Relaxed crystal structures

CsAsO3 (Pbcm), relaxed in r2SCAN:
{"group": "Pbcm", "cell": {"a": 6.049, "b": 11.968, "c": 5.325}, "sites": [["Cs", "4d", 0.0383, 0.1093, 0.25], ["As", "4d", 0.4831, 0.8363, 0.25], ["O", "4c", 0.4215, 0.25, 0], ["O", "4d", 0.2128, 0.8467, 0.25], ["O", "4d", 0.3455, 0.442, 0.25]]}

CsB3O5 (Cc), relaxed in r2SCAN:
{"group": "Cc", "cell": {"a": 10.241, "b": 8.649, "c": 6.528, "beta": 122.62}, "sites": [["Cs", "4a", 0.1405, 0.3801, 0.0197], ["B", "4a", -0.1825, -0.2865, -0.279], ["B", "4a", 0.0563, 0.1277, 0.4069], ["B", "4a", 0.2789, -0.0201, 0.4823], ["O", "4a", 0.1209, -0.0126, 0.3937], ["O", "4a", 0.1521, -0.245, 0.0456], ["O", "4a", 0.3736, 0.0988, 0.6166], ["O", "4a", -0.1, 0.1413, 0.2675], ["O", "4a", 0.3415, -0.1483, 0.448]]}

RbB3O5 (Cc), relaxed in r2SCAN:
{"group": "Cc", "cell": {"a": 10.196, "b": 8.418, "c": 6.14, "beta": 122.72}, "sites": [["Rb", "4a", 0.1405, 0.3822, 0.0197], ["B", "4a", -0.1763, -0.2793, -0.2849], ["B", "4a", 0.0623, 0.1206, 0.4007], ["B", "4a", 0.2868, -0.0329, 0.4963], ["O", "4a", 0.1303, -0.0276, 0.4168], ["O", "4a", 0.1567, -0.2482, 0.0231], ["O", "4a", 0.3808, 0.0941, 0.6171], ["O", "4a", -0.095, 0.1311, 0.25], ["O", "4a", 0.3468, -0.1682, 0.4631]]}

CsSi2BO6 (Pm), relaxed in r2SCAN:
{"group": "Pm", "cell": {"a": 6.956, "b": 5.122, "c": 7.913, "beta": 88.7}, "sites": [["Cs", "1a", 0, 0, 0.65], ["Cs", "1b", -0.1504, 0.5, 0.3286], ["Si", "1a", 0.1752, 0, 0.1165], ["B", "1a", -0.2624, 0, 0.0859], ["Si", "1b", 0.2101, 0.5, -0.0992], ["Si", "1b", -0.2525, 0.5, -0.1073], ["Si", "1a", 0.4689, 0, 0.3951], ["B", "1b", 0.4865, 0.5, 0.6095], ["O", "1a", -0.0533, 0, 0.1302], ["O", "1b", -0.0173, 0.5, -0.1421], ["O", "2c", 0.2566, 0.2495, 0.0144], ["O", "2c", -0.3056, 0.2371, -0.007], ["O", "1a", 0.2532, 0, 0.3085], ["O", "1a", -0.3641, 0, 0.2509], ["O", "2c", 0.485, 0.2631, 0.5035], ["O", "1b", 0.3145, 0.5, 0.7203], ["O", "1b", 0.6678, 0.5, 0.7028]]}

CsB3O5 (Fdd2), relaxed in r2SCAN:
{"group": "Fdd2", "cell": {"a": 9.781, "b": 7.103, "c": 15.029}, "sites": [["Cs", "8a", 0, 0, 0.62], ["B", "8a", 0, 0, 0.0359], ["B", "16b", 0.1196, 0.0419, 0.1802], ["O", "16b", 0.122, 0.0363, 0.0902], ["O", "8a", 0, 0, 0.2262], ["O", "16b", 0.2338, 0.0832, 0.2282]]}
